Relaxed structures from a DFT study of Si on Ni's site at the antiphase boundary on (112) in NiAl (Pm-3m)

They can include metastable forms and reference structures, such as a clean host or a free molecule. Learned potentials proposed many of the starting structures, and made any amorphous part.

A guest at one site (Al84Ni83Si), relaxed in r2SCAN:
168
Lattice="8.1003 0 0 0 9.9208 0 -2.0251 -2.4997 24.6949" pbc="T T T"
Al 2.025 0.833 0.5
Al 6.075 0.828 0.504
Ni 2.025 3.314 0.501
Ni 6.075 3.307 0.512
Al 2.026 5.793 0.505
Al 6.075 5.788 0.508
Ni 2.025 8.276 0.508
Ni 6.075 8.268 0.507
Ni -0.004 1.654 1.67
Ni 4.054 1.654 1.671
Al 0 4.136 1.674
Al 4.05 4.136 1.674
Ni -0.001 6.615 1.676
Ni 4.051 6.615 1.677
Al -0.001 9.096 1.671
Al 4.051 9.096 1.671
Ni 2.025 0.009 2.835
Ni 6.075 -0.001 2.841
Al 2.025 2.491 2.819
Ni 2.026 4.971 2.849
Ni 6.076 4.956 2.85
Al 2.025 7.444 2.834
Al 6.076 7.437 2.843
Al 6.076 2.477 2.851
Al -0.008 0.827 4.009
Al 4.058 0.826 4.009
Ni 0.004 3.3 4.007
Ni 4.047 3.299 4.006
Al -0.002 5.782 4.012
Al 4.054 5.782 4.013
Ni 0.001 8.261 4
Ni 4.051 8.26 4
Ni 2.025 1.679 5.117
Ni 6.075 1.652 5.215
Al 2.026 4.136 5.183
Al 6.075 4.133 5.178
Ni 2.026 6.613 5.167
Ni 6.076 6.613 5.188
Al 2.026 9.094 5.155
Al 6.076 9.095 5.172
Ni 0.001 -0.006 6.341
Ni 4.051 -0.006 6.342
Al 0.006 7.435 6.344
Al 4.045 7.434 6.344
Al 0.002 2.48 6.371
Al 4.049 2.48 6.371
Ni 0.003 4.96 6.353
Ni 4.048 4.96 6.354
Al 2.026 0.868 7.379
Al 6.076 0.845 7.536
Ni 2.025 3.326 7.532
Ni 6.075 3.328 7.498
Al 2.025 5.812 7.494
Al 6.075 5.787 7.523
Ni 2.026 8.308 7.489
Ni 6.076 8.254 7.485
Al -0.041 -0.87 8.667
Al 4.092 -0.87 8.667
Al -0.004 4.115 8.698
Al 4.054 4.116 8.698
Ni 0.013 6.619 8.725
Ni 4.037 6.62 8.727
Ni 0.141 1.599 8.821
Ni 3.911 1.601 8.82
Ni 6.076 -0.034 9.785
Si 2.026 0.225 9.835
Al 6.076 2.494 9.811
Ni 6.076 4.93 9.808
Ni 2.024 5.154 9.786
Al 6.076 7.449 9.823
Al 2.025 7.558 9.843
Al 2.025 2.814 9.942
Al -0.017 5.633 10.997
Al 4.066 5.632 10.996
Al -0.131 0.69 11.063
Al 4.182 0.688 11.062
Ni -0.068 3.143 11.149
Ni 4.119 3.141 11.148
Ni -0.067 8.089 11.136
Ni 4.117 8.087 11.134
Ni 2.025 -0.567 11.974
Ni 2.026 4.328 12.224
Ni 6.074 -0.583 12.295
Ni 6.073 4.374 12.289
Al 2.026 1.843 12.405
Al 6.075 1.906 12.446
Al 2.026 6.816 12.373
Al 6.074 6.82 12.401
Al 0.031 -0.099 13.539
Al 4.018 -0.097 13.54
Al 0.006 4.872 13.539
Al 4.043 4.874 13.54
Ni 0.013 2.422 13.601
Ni 4.037 2.425 13.602
Ni 0.004 7.374 13.587
Ni 4.047 7.377 13.589
Ni 2.025 5.805 14.629
Ni 2.024 0.831 14.657
Ni 6.075 0.832 14.658
Al 2.025 3.33 14.69
Al 6.075 3.334 14.703
Ni 6.075 5.792 14.658
Al 2.025 8.277 14.685
Al 6.075 8.292 14.681
Ni 0.01 -0.845 15.863
Ni 4.039 -0.845 15.863
Al 0.002 1.636 15.869
Al 4.047 1.636 15.869
Ni 0.002 4.12 15.874
Ni 4.046 4.121 15.875
Al 0.002 6.595 15.864
Al 4.047 6.596 15.864
Al 2.025 -0.007 17.025
Al 6.075 -0.015 17.018
Ni 2.024 2.476 17.044
Ni 6.074 2.456 17.031
Al 6.075 4.95 17.022
Al 2.024 4.957 17.017
Ni 2.024 7.427 17.034
Ni 6.075 7.423 17.018
Al -0.001 -1.665 18.195
Al 4.051 -1.666 18.195
Ni -0.001 0.813 18.196
Ni 4.051 0.811 18.195
Al -0.003 3.295 18.199
Al 4.052 3.294 18.2
Ni -0.001 5.773 18.193
Ni 4.05 5.771 18.193
Ni 2.025 -0.83 19.37
Ni 6.075 -0.831 19.366
Al 2.025 1.644 19.366
Al 6.075 1.644 19.364
Ni 2.025 4.126 19.364
Ni 6.074 4.13 19.367
Al 2.024 6.605 19.363
Al 6.075 6.606 19.359
Al -0.001 -0.009 20.532
Al 4.051 -0.01 20.533
Ni -0.002 2.471 20.528
Ni 4.052 2.47 20.531
Al 0 4.951 20.531
Al 4.05 4.95 20.533
Ni -0.001 7.432 20.528
Ni 4.051 7.43 20.528
Al 2.025 -1.666 21.699
Al 6.075 -1.664 21.698
Ni 2.026 0.815 21.7
Ni 6.075 0.818 21.7
Al 2.025 3.295 21.699
Al 6.075 3.297 21.7
Ni 2.025 5.774 21.696
Ni 6.075 5.778 21.699
Ni 0 -0.841 22.861
Ni 4.05 -0.844 22.864
Al 0 1.641 22.864
Al 4.05 1.638 22.869
Ni 0.001 4.12 22.862
Ni 4.05 4.117 22.865
Al 0.001 6.6 22.866
Al 4.049 6.598 22.866
Al 2.025 -0.015 24.032
Al 6.075 -0.014 24.032
Ni 2.025 2.463 24.033
Ni 6.076 2.465 24.033
Al 2.024 4.944 24.034
Al 6.076 4.945 24.034
Ni 2.025 7.425 24.034
Ni 6.075 7.426 24.031

A guest at one site (Al84Ni83Si), relaxed in r2SCAN:
168
Lattice="8.1003 0 0 0 9.9208 0 -2.0251 -2.4997 24.6949" pbc="T T T"
Al 2.031 0.844 0.513
Al 6.08 0.843 0.514
Ni 2.03 3.326 0.519
Ni 6.081 3.324 0.517
Al 2.029 5.804 0.508
Al 6.082 5.803 0.509
Ni 2.031 8.285 0.511
Ni 6.08 8.284 0.512
Ni 0.005 1.677 1.683
Ni 4.055 1.675 1.687
Al 0.005 4.156 1.68
Al 4.056 4.154 1.681
Ni 0.005 6.64 1.68
Ni 4.055 6.635 1.675
Al 0.005 9.119 1.678
Al 4.056 9.117 1.68
Ni 2.031 4.987 2.847
Ni 6.08 4.986 2.848
Al 2.032 7.47 2.843
Al 6.08 7.47 2.843
Ni 2.033 0.029 2.853
Ni 6.079 0.028 2.854
Al 2.031 2.506 2.856
Al 6.08 2.506 2.855
Al 0.006 0.864 4.016
Al 4.055 0.864 4.03
Ni 0.005 3.337 4.018
Ni 4.055 3.336 4.021
Al 0.005 5.823 4.007
Al 4.056 5.822 4.013
Ni 0.006 8.301 4.011
Ni 4.056 8.299 4.015
Ni 2.021 1.701 5.208
Ni 6.09 1.701 5.208
Al 2.031 4.176 5.188
Al 6.08 4.176 5.189
Ni 2.031 6.662 5.174
Ni 6.08 6.662 5.175
Al 2.037 9.14 5.188
Al 6.075 9.14 5.188
Ni 0.006 0.042 6.324
Ni 0.005 5.024 6.323
Ni 4.055 5.022 6.344
Ni 4.056 0.063 6.371
Al 0.006 2.523 6.391
Al 4.055 2.532 6.371
Al 0.006 7.493 6.355
Al 4.055 7.498 6.364
Al 2.003 0.897 7.539
Al 6.109 0.896 7.54
Ni 2.021 3.375 7.538
Ni 6.091 3.374 7.538
Al 2.033 5.866 7.499
Al 6.077 5.865 7.499
Ni 2.023 8.341 7.525
Ni 6.089 8.34 7.524
Al 0.005 4.213 8.645
Al 0.005 -0.769 8.695
Al 4.056 -0.804 8.701
Ni 4.056 1.672 8.719
Al 4.056 4.17 8.677
Ni 0.005 6.679 8.725
Ni 4.055 6.656 8.737
Ni 0.005 1.774 8.922
Ni 2.012 0.145 9.827
Ni 6.098 0.145 9.828
Ni 2.031 5.107 9.768
Ni 6.078 5.107 9.768
Al 2.119 2.629 9.854
Al 5.993 2.63 9.854
Al 2.037 7.601 9.858
Al 6.075 7.6 9.858
Al 4.055 0.602 10.972
Al 4.055 5.587 10.966
Al 0.005 5.72 10.962
Al 0.006 0.562 11.054
Ni 0.006 8.078 11.119
Ni 4.056 3.084 11.236
Ni 4.056 8.038 11.158
Si 0.006 3.177 11.289
Ni 1.903 4.193 12.15
Ni 6.209 4.191 12.151
Ni 2.018 -0.728 12.26
Ni 6.092 -0.729 12.26
Al 2.121 1.699 12.408
Al 5.99 1.698 12.408
Al 2.045 6.7 12.38
Al 6.065 6.7 12.38
Ni 0.005 2.39 13.435
Al 4.055 -0.173 13.536
Al 4.056 4.767 13.479
Ni 0.005 7.36 13.538
Al 0.005 -0.127 13.566
Al 0.005 4.897 13.569
Ni 4.055 7.288 13.575
Ni 4.055 2.333 13.663
Ni 2.044 5.722 14.637
Ni 6.066 5.722 14.636
Ni 2.035 0.761 14.666
Ni 6.076 0.761 14.666
Al 2.015 3.261 14.669
Al 6.096 3.261 14.669
Al 2.031 8.214 14.679
Al 6.08 8.213 14.679
Al 0.005 1.602 15.839
Ni 4.055 4.052 15.839
Al 0.005 6.562 15.848
Ni 0.005 -0.877 15.867
Ni 4.055 -0.919 15.875
Al 4.055 1.565 15.893
Ni 0.005 4.078 15.865
Al 4.055 6.531 15.857
Al 2.029 -0.054 17.024
Al 6.081 -0.055 17.025
Ni 2.023 2.423 17.019
Ni 6.088 2.423 17.019
Al 2.031 4.909 17.008
Al 6.08 4.909 17.008
Ni 2.032 7.387 17.031
Ni 6.078 7.387 17.031
Al 0.004 -1.696 18.194
Al 4.055 -1.708 18.201
Ni 0.005 0.784 18.19
Ni 4.055 0.771 18.206
Al 0.005 3.265 18.192
Al 4.055 3.256 18.188
Ni 0.005 5.748 18.188
Ni 4.055 5.728 18.185
Ni 2.032 -0.862 19.369
Ni 6.078 -0.861 19.371
Al 2.029 1.618 19.361
Al 6.081 1.618 19.361
Ni 2.033 4.101 19.361
Ni 6.078 4.101 19.362
Al 2.031 6.575 19.36
Al 6.079 6.576 19.36
Al 0.005 -0.029 20.531
Al 4.055 -0.032 20.539
Ni 4.055 2.449 20.528
Ni 0.006 2.452 20.526
Al 0.005 4.931 20.528
Al 4.055 4.928 20.53
Ni 0.005 7.409 20.523
Ni 4.055 7.408 20.533
Al 2.029 -1.679 21.703
Al 6.081 -1.679 21.703
Ni 2.029 0.801 21.7
Ni 6.081 0.801 21.699
Al 2.03 3.282 21.699
Al 6.081 3.282 21.699
Ni 2.032 5.763 21.697
Ni 6.079 5.763 21.697
Ni 0.006 -0.846 22.866
Ni 4.055 -0.846 22.871
Al 0.005 1.635 22.87
Al 4.055 1.635 22.87
Ni 0.005 4.115 22.863
Ni 4.056 4.114 22.865
Al 0.005 6.596 22.867
Al 4.055 6.595 22.87
Al 2.029 -0.011 24.04
Al 6.082 -0.01 24.039
Ni 2.03 2.469 24.038
Ni 6.08 2.469 24.037
Al 2.03 4.949 24.034
Al 6.081 4.95 24.035
Ni 2.03 7.429 24.039
Ni 6.081 7.431 24.039

A guest at one site (Al84Ni83Si), relaxed in r2SCAN:
168
Lattice="8.1003 0 0 0 9.9208 0 -2.0251 -2.4997 24.6949" pbc="T T T"
Al 2.025 0.821 0.506
Al 6.075 0.821 0.507
Ni 2.025 3.3 0.511
Ni 6.075 3.301 0.506
Al 2.025 5.781 0.505
Al 6.075 5.782 0.502
Ni 2.025 8.261 0.506
Ni 6.075 8.262 0.506
Ni 0.002 1.638 1.675
Ni 4.049 1.638 1.674
Al 0.001 4.118 1.671
Al 4.049 4.118 1.671
Ni 0 6.595 1.67
Ni 4.051 6.596 1.67
Al 0 9.078 1.671
Al 4.051 9.079 1.671
Ni 2.025 -0.026 2.84
Ni 6.076 -0.026 2.843
Al 2.026 2.454 2.841
Al 6.075 2.454 2.837
Ni 6.076 4.938 2.836
Al 2.026 7.416 2.833
Al 6.075 7.417 2.833
Ni 2.026 4.942 2.85
Al 0.002 0.79 4.011
Al 4.049 0.79 4.01
Ni 0.001 3.268 3.998
Ni 4.05 3.269 3.998
Al -0.002 5.749 4.004
Al 4.053 5.749 4.004
Ni -0.001 8.229 4.001
Ni 4.052 8.229 4.001
Ni 2.025 1.609 5.18
Ni 6.076 1.612 5.169
Al 2.026 4.082 5.178
Al 6.076 4.094 5.16
Ni 2.025 6.566 5.16
Ni 6.076 6.584 5.165
Al 2.026 9.048 5.163
Al 6.076 9.06 5.169
Al 0.001 2.429 6.339
Al 4.051 2.429 6.339
Ni -0.011 4.898 6.334
Ni 4.063 4.898 6.334
Al 0.002 7.378 6.334
Al 4.049 7.378 6.334
Ni 0.023 -0.052 6.361
Ni 4.03 -0.051 6.361
Al 2.026 0.752 7.546
Al 6.076 0.79 7.478
Ni 2.026 3.206 7.522
Ni 6.076 3.268 7.493
Al 2.025 5.692 7.486
Al 6.076 5.742 7.496
Ni 2.026 8.187 7.465
Ni 6.076 8.218 7.476
Ni -0.05 1.621 8.698
Ni 4.102 1.621 8.696
Al -0.009 4.071 8.685
Al 4.061 4.072 8.685
Ni -0.03 6.557 8.691
Ni 4.081 6.556 8.69
Al -0.018 9.018 8.66
Al 4.069 9.018 8.66
Ni 6.075 0.007 9.741
Al 2.026 7.191 9.728
Al 2.026 2.416 9.814
Ni 2.026 4.812 9.808
Ni 6.076 5.004 9.81
Al 6.076 2.554 9.858
Al 6.076 7.499 9.851
Si 2.026 -0.302 10.17
Al -0.126 0.723 11.014
Al 4.176 0.724 11.012
Al 0.014 5.629 10.983
Al 4.037 5.631 10.983
Ni 0.135 8.152 11.042
Ni 3.917 8.155 11.042
Ni 0.047 3.135 11.096
Ni 4.003 3.136 11.098
Ni 6.074 -0.624 12.248
Ni 6.075 4.347 12.267
Ni 2.024 4.402 12.305
Ni 2.021 -0.545 12.4
Al 2.024 1.914 12.412
Al 6.076 6.809 12.404
Al 2.025 6.864 12.398
Al 6.075 1.896 12.461
Al -0.024 0.013 13.581
Al 4.071 0.011 13.579
Ni -0.004 2.523 13.599
Ni 4.052 2.521 13.599
Al -0.005 4.965 13.555
Al 4.054 4.963 13.554
Ni -0.007 7.486 13.557
Ni 4.057 7.483 13.557
Ni 2.024 0.91 14.669
Ni 6.073 0.899 14.692
Al 2.024 3.402 14.697
Al 6.074 3.396 14.708
Ni 2.025 5.871 14.653
Ni 6.075 5.86 14.664
Al 2.024 8.349 14.717
Al 6.074 8.345 14.687
Ni -0.009 -0.781 15.894
Ni 4.058 -0.782 15.893
Al 0.001 1.704 15.878
Al 4.048 1.704 15.878
Ni -0.005 4.184 15.887
Ni 4.053 4.184 15.888
Al -0.001 6.665 15.859
Al 4.05 6.665 15.858
Al 2.024 0.043 17.033
Al 6.074 0.044 17.04
Ni 2.024 2.517 17.033
Ni 6.074 2.521 17.046
Al 2.024 5.007 17.024
Al 6.075 5.009 17.03
Ni 2.024 7.476 17.033
Ni 6.074 7.48 17.034
Al 0 -1.623 18.208
Al 4.049 -1.623 18.208
Ni -0.001 0.858 18.206
Ni 4.05 0.858 18.205
Al 0.001 3.34 18.207
Al 4.047 3.34 18.207
Ni -0.001 5.819 18.196
Ni 4.049 5.818 18.194
Ni 2.025 -0.794 19.378
Ni 6.074 -0.795 19.378
Al 2.025 1.681 19.369
Al 6.074 1.681 19.373
Ni 2.024 4.164 19.37
Ni 6.074 4.165 19.371
Al 2.024 6.641 19.367
Al 6.074 6.642 19.367
Al 0 0.017 20.539
Al 4.049 0.018 20.54
Ni 0 2.497 20.536
Ni 4.049 2.499 20.535
Al 0 4.977 20.535
Al 4.049 4.979 20.534
Ni -0.001 7.456 20.537
Ni 4.049 7.457 20.535
Al 2.025 -1.646 21.703
Al 6.074 -1.647 21.704
Ni 2.024 0.835 21.706
Ni 6.075 0.834 21.705
Al 2.025 3.315 21.701
Al 6.075 3.314 21.702
Ni 2.025 5.797 21.703
Ni 6.075 5.794 21.7
Ni 0 -0.835 22.866
Ni 4.05 -0.832 22.87
Al 0 1.647 22.871
Al 4.05 1.649 22.869
Ni 0 4.127 22.865
Ni 4.05 4.13 22.864
Al -0.001 6.607 22.87
Al 4.05 6.609 22.869
Al 2.024 -0.016 24.036
Al 6.076 -0.016 24.036
Ni 2.024 2.463 24.032
Ni 6.076 2.463 24.033
Al 2.025 4.945 24.034
Al 6.075 4.945 24.034
Ni 2.024 7.427 24.034
Ni 6.076 7.426 24.035

A guest at one site (Al84Ni83Si), relaxed in r2SCAN:
168
Lattice="8.1003 0 0 0 9.9208 0 -2.0251 -2.4997 24.6949" pbc="T T T"
Al 2.022 0.849 0.5
Al 6.071 0.85 0.5
Ni 2.02 3.33 0.504
Ni 6.073 3.331 0.502
Al 2.019 5.81 0.5
Al 6.074 5.811 0.499
Ni 2.02 8.288 0.503
Ni 6.072 8.29 0.503
Ni -0.004 1.683 1.667
Ni 4.046 1.685 1.675
Al -0.004 4.167 1.667
Al 4.047 4.166 1.665
Ni 4.046 6.648 1.666
Ni -0.003 6.654 1.683
Al -0.004 9.126 1.669
Al 4.047 9.127 1.667
Ni 2.024 0.045 2.842
Ni 6.069 0.045 2.842
Al 2.02 2.52 2.838
Al 6.073 2.52 2.837
Ni 2.018 5.001 2.837
Ni 6.075 5.001 2.837
Al 2.022 7.48 2.837
Al 6.072 7.479 2.837
Al -0.004 0.871 3.999
Al 4.046 0.879 4.011
Ni -0.004 3.345 4.003
Ni 4.046 3.348 3.995
Al -0.004 5.829 4.015
Al 4.047 5.838 3.994
Ni -0.003 8.31 4.007
Ni 4.047 8.316 3.997
Ni 2.002 1.714 5.193
Ni 6.09 1.713 5.192
Al 2.02 4.193 5.166
Al 6.073 4.192 5.165
Ni 2.031 6.664 5.177
Ni 6.063 6.664 5.178
Al 2.026 9.143 5.167
Al 6.068 9.143 5.167
Ni -0.003 0.023 6.298
Ni 4.047 0.067 6.33
Al 4.047 2.553 6.338
Ni 4.047 5.043 6.319
Al -0.004 2.53 6.386
Ni -0.004 5.003 6.368
Al -0.003 7.483 6.356
Al 4.047 7.517 6.355
Al 2.042 0.916 7.486
Al 6.052 0.917 7.486
Ni 2.068 3.432 7.493
Ni 6.026 3.432 7.493
Al 2.028 5.9 7.503
Al 6.064 5.9 7.504
Ni 2.023 8.37 7.51
Ni 6.072 8.37 7.51
Al -0.003 -0.876 8.689
Al 4.047 -0.738 8.704
Ni 4.046 1.753 8.73
Al -0.004 4.186 8.667
Al 4.046 4.251 8.662
Ni -0.004 6.639 8.774
Ni 4.046 6.728 8.753
Si -0.003 1.633 9.032
Ni 1.95 0.276 9.794
Ni 6.143 0.277 9.794
Ni 2.026 5.168 9.776
Ni 6.064 5.168 9.777
Al 2.145 2.775 9.902
Al 5.948 2.774 9.902
Al 2.04 7.669 9.872
Al 6.053 7.668 9.873
Al 4.046 0.673 10.978
Ni -0.003 2.88 11.038
Al -0.004 5.44 11.009
Al 4.045 5.644 10.987
Ni -0.003 7.869 11.146
Al -0.004 0.358 11.185
Ni 4.046 8.106 11.16
Ni 4.047 3.146 11.259
Ni 1.978 -0.737 12.248
Ni 6.115 -0.738 12.246
Ni 1.944 4.226 12.219
Ni 6.149 4.225 12.218
Al 2.008 1.733 12.367
Al 6.084 1.732 12.367
Al 1.984 6.691 12.364
Al 6.108 6.69 12.364
Al 4.046 -0.167 13.5
Ni -0.005 2.413 13.543
Al 4.046 4.785 13.487
Ni 4.046 7.293 13.526
Ni 4.046 2.328 13.58
Al -0.004 4.867 13.572
Ni -0.005 7.389 13.599
Al -0.004 -0.111 13.659
Ni 2.044 0.772 14.647
Ni 6.049 0.772 14.648
Ni 2.037 5.726 14.636
Ni 6.055 5.726 14.636
Al 2.021 3.262 14.659
Al 6.071 3.262 14.659
Al 2.034 8.217 14.674
Al 6.057 8.216 14.674
Ni 4.046 4.063 15.84
Al 4.046 6.544 15.838
Ni -0.005 -0.916 15.9
Ni 4.046 -0.9 15.853
Al -0.004 1.59 15.851
Al 4.046 1.582 15.861
Ni -0.004 4.057 15.865
Al -0.004 6.54 15.857
Al 2.025 -0.054 17.013
Al 6.067 -0.054 17.015
Ni 2.021 2.423 17.011
Ni 6.071 2.423 17.013
Al 2.024 4.906 17.004
Al 6.068 4.906 17.005
Ni 2.026 7.38 17.019
Ni 6.066 7.379 17.019
Al -0.005 -1.708 18.202
Al 4.046 -1.697 18.186
Ni -0.004 0.773 18.181
Ni 4.046 0.784 18.189
Al -0.004 3.256 18.189
Al 4.046 3.265 18.182
Ni -0.005 5.732 18.182
Ni 4.046 5.746 18.176
Ni 2.024 -0.855 19.364
Ni 6.068 -0.855 19.368
Al 2.02 1.622 19.352
Al 6.072 1.621 19.351
Ni 2.022 4.107 19.356
Ni 6.07 4.106 19.357
Al 2.021 6.58 19.354
Al 6.071 6.579 19.355
Al -0.003 -0.026 20.524
Al 4.045 -0.023 20.525
Ni -0.004 2.452 20.524
Ni 4.046 2.459 20.518
Al -0.004 4.933 20.523
Al 4.046 4.938 20.52
Ni -0.004 7.412 20.527
Ni 4.046 7.418 20.521
Al 2.022 -1.673 21.694
Al 6.071 -1.675 21.695
Ni 2.02 0.808 21.691
Ni 6.073 0.806 21.689
Al 2.021 3.288 21.689
Al 6.071 3.287 21.689
Ni 2.021 5.769 21.69
Ni 6.071 5.767 21.692
Ni -0.004 -0.842 22.857
Ni 4.047 -0.839 22.856
Al -0.004 1.638 22.861
Al 4.046 1.64 22.859
Ni -0.005 4.115 22.855
Ni 4.048 4.118 22.851
Al -0.004 6.598 22.863
Al 4.046 6.6 22.86
Al 2.021 -0.006 24.029
Al 6.072 -0.006 24.027
Ni 2.021 2.475 24.025
Ni 6.072 2.47 24.021
Al 2.022 4.954 24.025
Al 6.071 4.952 24.029
Ni 2.021 7.433 24.028
Ni 6.072 7.433 24.029

A guest at one site (Al84Ni83Si), relaxed in r2SCAN:
168
Lattice="8.1003 0 0 0 9.9208 0 -2.0251 -2.4997 24.6949" pbc="T T T"
Al 2.027 0.771 0.503
Al 6.076 0.842 0.513
Si 2.025 3.328 0.521
Ni 6.076 3.328 0.508
Al 6.077 5.815 0.5
Al 2.026 5.885 0.506
Ni 2.026 8.289 0.512
Ni 6.076 8.29 0.511
Ni 0.027 1.707 1.662
Ni 4.026 1.706 1.663
Al -0.075 4.19 1.724
Al 4.128 4.189 1.724
Ni 0.003 6.636 1.681
Ni 4.05 6.636 1.681
Al -0.005 9.12 1.681
Al 4.057 9.12 1.681
Ni 2.027 0.025 2.849
Ni 2.026 4.95 2.812
Ni 6.076 0.027 2.856
Al 2.026 2.471 2.943
Al 6.076 2.499 2.854
Ni 6.076 5.02 2.897
Al 2.027 7.461 2.859
Al 6.077 7.474 2.852
Al -0.001 0.852 4.025
Al 4.054 0.852 4.025
Ni 0.001 3.333 4.019
Ni 4.051 3.334 4.02
Al 0.015 5.823 4.033
Al 4.037 5.823 4.033
Ni 0.004 8.295 4.011
Ni 4.049 8.295 4.011
Ni 2.026 1.673 5.236
Ni 6.077 1.691 5.188
Al 2.026 4.171 5.194
Al 6.077 4.169 5.199
Ni 2.026 6.649 5.205
Ni 6.076 6.65 5.191
Al 2.027 9.125 5.192
Al 6.077 9.129 5.19
Ni 0.003 0.04 6.366
Ni 4.05 0.04 6.367
Al -0.002 2.512 6.374
Al 4.055 2.512 6.374
Ni 0.005 4.999 6.364
Ni 4.047 4.998 6.364
Al 0 7.475 6.368
Al 4.052 7.475 6.368
Al 2.026 0.861 7.547
Al 6.076 0.869 7.529
Ni 2.026 3.347 7.518
Ni 6.077 3.354 7.517
Al 2.026 5.826 7.534
Al 6.076 5.83 7.528
Ni 2.026 8.305 7.517
Ni 6.077 8.313 7.51
Al 0.001 -0.821 8.707
Al 4.051 -0.822 8.707
Ni 0 1.672 8.74
Ni 4.053 1.67 8.741
Al 0.002 4.14 8.707
Al 4.051 4.138 8.707
Ni 0.002 6.632 8.735
Ni 4.05 6.631 8.736
Ni 2.026 0.068 9.828
Ni 6.077 0.07 9.815
Al 2.026 2.581 9.847
Al 6.077 2.583 9.845
Ni 2.026 5.028 9.82
Ni 6.077 5.031 9.813
Al 2.026 7.54 9.846
Al 6.077 7.542 9.841
Al -0.002 0.688 10.993
Al 4.054 0.684 10.994
Al -0.001 5.65 10.99
Al 4.053 5.645 10.991
Ni 0.001 3.156 11.112
Ni 4.051 3.151 11.113
Ni 0 8.118 11.11
Ni 4.053 8.113 11.111
Ni 2.027 -0.649 12.27
Ni 6.075 -0.641 12.265
Ni 2.027 4.314 12.266
Ni 6.074 4.32 12.262
Al 2.026 1.82 12.384
Al 6.075 1.827 12.385
Al 2.027 6.781 12.385
Al 6.075 6.787 12.383
Al 0.001 -0.075 13.532
Al 4.051 -0.075 13.535
Al 0 4.886 13.527
Al 4.051 4.886 13.532
Ni 0.001 2.437 13.558
Ni 4.05 2.437 13.561
Ni 0.001 7.398 13.557
Ni 4.05 7.399 13.561
Ni 2.025 0.836 14.639
Ni 6.077 0.838 14.638
Ni 2.025 5.795 14.639
Ni 6.076 5.798 14.638
Al 2.026 3.329 14.667
Al 6.076 3.33 14.667
Al 2.025 8.288 14.67
Al 6.076 8.289 14.67
Al 0.001 1.639 15.842
Al 4.051 1.636 15.844
Al 0.001 6.599 15.843
Al 4.051 6.596 15.846
Ni 0.001 -0.843 15.86
Ni 4.051 -0.848 15.863
Ni 0.001 4.117 15.854
Ni 4.051 4.113 15.86
Al 2.026 -0.01 17.005
Al 6.076 -0.01 17.004
Ni 2.027 2.464 17.004
Ni 6.075 2.464 17.004
Al 2.026 4.952 17.005
Al 6.076 4.952 17.004
Ni 2.026 7.423 17.009
Ni 6.076 7.424 17.009
Al 0.001 -1.663 18.18
Al 4.051 -1.668 18.185
Ni 0.001 0.819 18.174
Ni 4.051 0.812 18.176
Al 0.001 3.302 18.169
Al 4.051 3.293 18.185
Ni 0.001 5.781 18.178
Ni 4.051 5.773 18.183
Al 2.029 1.648 19.344
Al 6.073 1.647 19.344
Al 2.027 6.605 19.348
Al 6.076 6.605 19.348
Ni 2.023 -0.828 19.354
Ni 6.079 -0.828 19.354
Ni 2.024 4.131 19.352
Ni 6.078 4.13 19.351
Al 0.001 -0.008 20.512
Al 4.051 -0.006 20.511
Ni 0.001 2.487 20.478
Ni 4.051 2.47 20.523
Al 0.001 4.956 20.517
Al 4.051 4.953 20.518
Ni 0.001 7.434 20.508
Ni 4.052 7.432 20.519
Al 2.015 -1.67 21.678
Al 6.088 -1.67 21.678
Ni 2.024 0.817 21.688
Ni 6.078 0.816 21.688
Al 2.028 3.301 21.687
Al 6.074 3.3 21.687
Ni 2.025 5.775 21.695
Ni 6.078 5.775 21.695
Ni 4.052 -0.866 22.815
Al 0.001 1.675 22.776
Ni 0.002 -0.81 22.879
Al 4.051 1.652 22.856
Ni 0.001 4.123 22.859
Ni 4.051 4.125 22.852
Al 0.001 6.607 22.852
Al 4.051 6.599 22.859
Al 2.096 -0.034 23.986
Al 6.007 -0.034 23.986
Ni 2.005 2.449 24.047
Ni 6.099 2.45 24.047
Al 2.032 4.955 24.028
Al 6.07 4.955 24.029
Ni 2.025 7.438 24.028
Ni 6.078 7.438 24.028
